Relaxed structures: P212121 KAs(010) on F-43m InP(110)

2 cells of KAs(010) on 6 of InP(110), with [001] along [001]; the film is strained by +1.9% and −2.5% in the plane and +0.4% along its normal. The learned potential PET-MAD placed the film on the substrate, for up to three pairs of terminations. DFT then relaxed up to 6 Å on each side of the interface, with the rest of the substrate held and the rest of the film rigid, and the same atoms of each slab alone.

The strained slab of P212121 KAs(010) alone (56 As and 56 K atoms), relaxed in r2SCAN+rVV10:
112
Lattice="0 11.772 0 -12.4861 0 0 0 0 38.4" pbc="T T F"
K -12.414 7.462 6.926
K -6.169 7.461 6.924
As -9.257 7.143 7.988
As -3.014 7.146 7.99
K -7.849 4.212 8.708
K -1.605 4.214 8.706
As -10.867 5.437 8.858
As -4.624 5.438 8.859
As -7.717 8.101 9.723
As -1.473 8.102 9.726
K -10.756 9.176 10.058
K -4.514 9.176 10.062
K -7.244 11.603 10.211
K -1.001 11.604 10.212
As -12.375 6.379 10.557
As -6.133 6.379 10.557
As -10.302 0.478 11.259
As -4.06 0.479 11.259
K -11.754 3.356 11.716
K -5.511 3.358 11.718
K -9.191 5.821 11.707
K -2.947 5.819 11.708
As -8.637 2.209 11.991
As -2.394 2.21 11.992
As -11.761 11.387 13.058
As -5.517 11.387 13.057
K -8.658 10.229 13.312
K -2.415 10.229 13.31
K -12.238 7.832 13.47
K -5.995 7.832 13.47
As -7.163 1.357 13.783
As -0.92 1.357 13.783
As -9.135 7.246 14.623
As -2.892 7.246 14.623
K -10.302 1.95 14.931
K -4.059 1.95 14.931
K -7.638 4.329 15.191
K -1.394 4.329 15.191
As -10.78 5.528 15.368
As -4.537 5.528 15.368
As -7.642 8.172 16.369
As -1.399 8.172 16.369
K -10.751 9.362 16.548
K -4.508 9.362 16.548
K -7.176 11.756 16.793
K -0.933 11.756 16.793
As -12.263 6.447 17.121
As -6.02 6.447 17.121
As -10.277 0.571 17.948
As -4.034 0.571 17.948
K -9.118 5.869 18.27
K -2.875 5.869 18.27
K -11.781 3.476 18.517
K -5.538 3.476 18.517
As -8.643 2.294 18.694
As -2.4 2.294 18.694
As -11.759 11.408 19.694
As -5.516 11.408 19.694
K -8.659 10.218 19.868
K -2.416 10.218 19.868
K -12.238 7.832 20.129
K -5.995 7.832 20.129
As -7.163 1.357 20.442
As -0.92 1.357 20.442
As -9.135 7.246 21.282
As -2.892 7.246 21.282
K -10.302 1.95 21.59
K -4.059 1.95 21.59
K -7.638 4.329 21.85
K -1.394 4.329 21.85
As -10.78 5.528 22.028
As -4.537 5.528 22.028
As -7.642 8.172 23.028
As -1.399 8.172 23.028
K -10.751 9.362 23.207
K -4.508 9.362 23.207
K -7.176 11.756 23.453
K -0.933 11.756 23.453
As -12.263 6.447 23.78
As -6.02 6.447 23.78
As -10.277 0.571 24.607
As -4.034 0.571 24.607
K -9.118 5.869 24.929
K -2.875 5.869 24.929
K -11.781 3.476 25.176
K -5.538 3.476 25.176
As -8.643 2.297 25.359
As -2.4 2.297 25.359
As -11.764 11.457 26.369
As -5.521 11.457 26.369
K -8.628 10.299 26.639
K -2.385 10.299 26.639
K -12.29 7.855 26.704
K -6.047 7.855 26.704
As -7.183 1.398 27.146
As -0.94 1.398 27.146
As -9.252 7.293 27.837
As -3.009 7.293 27.837
K -10.35 1.98 28.208
K -4.107 1.98 28.208
K -7.633 4.482 28.35
K -1.39 4.482 28.35
As -10.833 5.567 28.665
As -4.59 5.567 28.665
As -7.737 8.231 29.527
As -1.494 8.231 29.527
K -10.937 9.428 29.762
K -4.694 9.428 29.762
As -12.376 6.521 30.399
As -6.133 6.521 30.399
K -9.284 6.204 31.479
K -3.041 6.204 31.479
